Relaxed surfaces of Pb4Se3O (Pm-3m)

Miller indices refer to the conventional cell with roughly a = 6.0 Å. A slab's termination, or an adsorbate's site, needn't be the most stable one. Unless it was free, the lattice is the bulk crystal's, which may come from another functional.

A (310) slab (6 O, 24 Pb and 18 Se atoms), relaxed in r2SCAN+rVV10 with the first 20 atoms held:
48
Lattice="5.9751 0 0 0 18.8949 0 0 0 25.7569" pbc="T T F"
Se 0 4.724 10.989
Pb 2.988 4.724 10.989
Se 0 14.171 10.989
Pb 2.988 14.171 10.989
Pb 0 1.889 11.934
Se 2.988 1.889 11.934
Pb 0 11.337 11.934
O 2.988 11.337 11.934
Se 0 8.503 12.878
Pb 2.988 8.503 12.878
Se 0 17.95 12.878
Pb 2.988 17.95 12.878
Pb 0 5.668 13.823
O 2.988 5.668 13.823
Pb 0 15.116 13.823
Se 2.988 15.116 13.823
Se 0 2.834 14.768
Pb 2.988 2.834 14.768
Se 0 12.282 14.768
Pb 2.988 12.282 14.768
Se 0 6.594 7.15
Se 2.988 13.955 7.906
Pb 0 4.155 8.144
Pb 0 13.325 8.231
Pb 2.988 16.68 8.286
O 2.988 3.772 8.948
Pb 2.988 1.648 8.999
Se 0 0.794 9.093
Se 0 10.655 9.061
Pb 0 7.601 9.652
Pb 2.988 10.728 9.783
Se 2.988 7.855 10.184
Pb 0 17.147 10.212
O 2.988 16.477 10.399
O 2.988 18.609 15.103
Pb 0 9.186 15.764
Pb 0 0.118 15.855
Pb 2.988 6.268 16.033
Se 2.988 9.617 16.445
Pb 2.988 16.849 16.378
Se 0 6.523 16.627
Se 0 15.967 16.694
O 2.988 13.107 16.949
Pb 0 13.35 17.293
Se 2.988 3.749 17.439
Pb 0 3.42 17.812
Se 0 0.707 18.41
Pb 2.988 11.531 18.359

A (310) slab (6 O, 24 Pb and 18 Se atoms), relaxed in r2SCAN+rVV10 with the first 20 atoms held:
48
Lattice="5.9751 0 0 0 18.8949 0 0 0 27.6464" pbc="T T F"
Pb 0 5.668 11.934
O 2.988 5.668 11.934
Pb 0 15.116 11.934
Se 2.988 15.116 11.934
Se 0 2.834 12.878
Pb 2.988 2.834 12.878
Se 0 12.282 12.878
Pb 2.988 12.282 12.878
Pb 0 0 13.823
O 2.988 0 13.823
Pb 0 9.447 13.823
Se 2.988 9.447 13.823
Se 0 6.613 14.768
Pb 2.988 6.613 14.768
Se 0 16.061 14.768
Pb 2.988 16.061 14.768
Pb 0 3.779 15.713
Se 2.988 3.779 15.713
Pb 0 13.226 15.713
O 2.988 13.226 15.713
Se 0 0.908 7.025
Pb 2.988 0.337 7.517
Pb 0 17.128 8.085
Se 0 14.127 9.161
Pb 2.988 13.677 9.387
Pb 0 1.925 9.673
Se 2.988 1.863 9.819
Pb 0 11.413 10.226
O 2.988 11.87 10.607
Se 0 18.098 10.705
Se 0 8.466 11.041
Pb 2.988 7.75 11.217
Pb 2.988 18.229 11.673
Se 0 0.825 16.474
Pb 2.988 10.22 16.803
Pb 2.988 0.888 16.918
Se 0 10.249 16.894
O 2.988 8.01 17.433
Se 2.988 16.748 17.576
Pb 0 7.582 17.727
Pb 0 16.878 17.731
Pb 2.988 13.782 17.87
Se 0 14.011 18.437
O 2.988 1.551 18.77
Pb 2.988 8.051 19.725
Se 2.988 10.886 19.694
Pb 0 11.102 19.772
Se 0 8.294 20.396

A (110) slab (3 O, 12 Pb and 9 Se atoms), relaxed in r2SCAN+rVV10 with the first 8 atoms held:
24
Lattice="5.9751 0 0 0 8.45 0 0 0 24.9826" pbc="T T F"
Se 0 2.113 11.435
Pb 2.988 2.113 11.435
Se 0 6.338 11.435
Pb 2.988 6.338 11.435
Pb 0 0 13.548
Se 2.988 0 13.548
Pb 0 4.225 13.548
O 2.988 4.225 13.548
Se 0 2.06 7.036
Se 0 6.391 7.036
Pb 2.988 1.836 7.256
Pb 2.988 6.614 7.256
O 2.988 0 8.596
Pb 0 4.225 8.942
Pb 0 0 8.96
Se 2.988 4.225 9.063
Pb 2.988 1.977 16.008
Se 0 2.101 16.009
Se 0 6.349 16.009
Pb 2.988 6.473 16.008
O 2.988 0 17.153
Pb 0 0 17.804
Pb 0 4.225 17.985
Se 2.988 4.225 18.055

A (221) slab (6 O, 24 Pb and 18 Se atoms), relaxed in r2SCAN+rVV10 with the first 20 atoms held:
48
Lattice="8.45 0 0 4.225 12.6751 0 0 0 28.3619" pbc="T T F"
Se 0 0 12.189
O 4.225 0 12.189
Pb 2.113 6.338 12.189
Pb 6.338 6.338 12.189
Pb 4.225 2.817 13.185
Pb 8.45 2.817 13.185
Se 6.338 9.154 13.185
Se 10.563 9.154 13.185
O 4.225 5.633 14.181
Se 8.45 5.633 14.181
Pb 6.338 11.971 14.181
Pb 10.563 11.971 14.181
Se 2.113 2.113 15.177
Se 6.338 2.113 15.177
Pb 4.225 8.45 15.177
Pb 8.45 8.45 15.177
Pb 2.113 4.929 16.173
Pb 6.338 4.929 16.173
O 4.225 11.267 16.173
Se 8.45 11.267 16.173
Pb 4.057 11.952 7.994
Pb 10.122 7.592 8.772
Se 6.194 10.69 8.963
Se 10.413 10.512 9.117
Pb 8.518 4.617 9.457
Se 4.092 6.973 9.926
O 8.918 6.617 10.441
Pb 2.409 0.594 10.633
Pb 6.099 0.685 10.667
Se 2.109 3.487 10.977
Se 6.365 3.574 10.955
Pb 4.277 9.626 10.964
Pb 8.453 10.307 11.478
Pb 8.357 0.601 17.023
Se 6.275 7.722 17.241
Se 10.542 7.793 17.214
O 8.622 4.287 17.267
Pb 4.164 1.512 17.516
Se 3.754 4.255 18.545
Pb 6.412 10.519 18.507
Pb 10.093 10.482 18.7
Pb 4.147 7.216 19.045
Pb 9.299 3.801 19.234
Se 6.354 0.777 19.272
Se 1.879 0.995 19.289
O 8.207 10.198 19.598
Se 4.14 9.917 20.486
Pb 12.561 12.594 21.046

A (211) slab (5 O, 20 Pb and 15 Se atoms), relaxed in r2SCAN+rVV10 with the first 12 atoms held:
40
Lattice="8.45 0 0 0 10.3492 0 0 0 26.6166" pbc="T T F"
Pb 2.113 3.45 12.089
Pb 6.338 3.45 12.089
Se 2.113 8.624 12.089
Se 6.338 8.624 12.089
O 0 1.725 13.308
Se 4.225 1.725 13.308
Pb 0 6.899 13.308
Pb 4.225 6.899 13.308
Pb 2.113 0 14.528
Pb 6.338 0 14.528
Se 2.113 5.175 14.528
Se 6.338 5.175 14.528
Pb 1.779 0.017 7.246
Pb 6.671 0.017 7.246
Se 4.225 8.954 8.031
O 0 9.467 8.095
Pb 0 3.541 8.314
Se 2.063 1.908 9.353
Se 6.387 1.908 9.353
Pb 4.225 4.058 9.481
Pb 2.345 7.179 9.658
Pb 6.105 7.179 9.658
Se 0 5.199 10.506
O 4.225 6.283 10.504
Pb 4.225 0.044 10.982
Pb 0 0.474 11.471
O 4.225 8.955 15.025
Se 0 8.515 15.614
Pb 0 3.062 15.724
Pb 4.225 3.093 16.137
Se 2.104 1.449 17.039
Se 6.346 1.449 17.039
Pb 4.225 9.391 17.297
O 0 4.796 17.44
Pb 1.955 5.76 17.481
Pb 6.495 5.76 17.481
Pb 0 9.66 18.27
Se 4.225 4.439 18.598
Se 2.162 7.976 18.978
Se 6.289 7.976 18.978
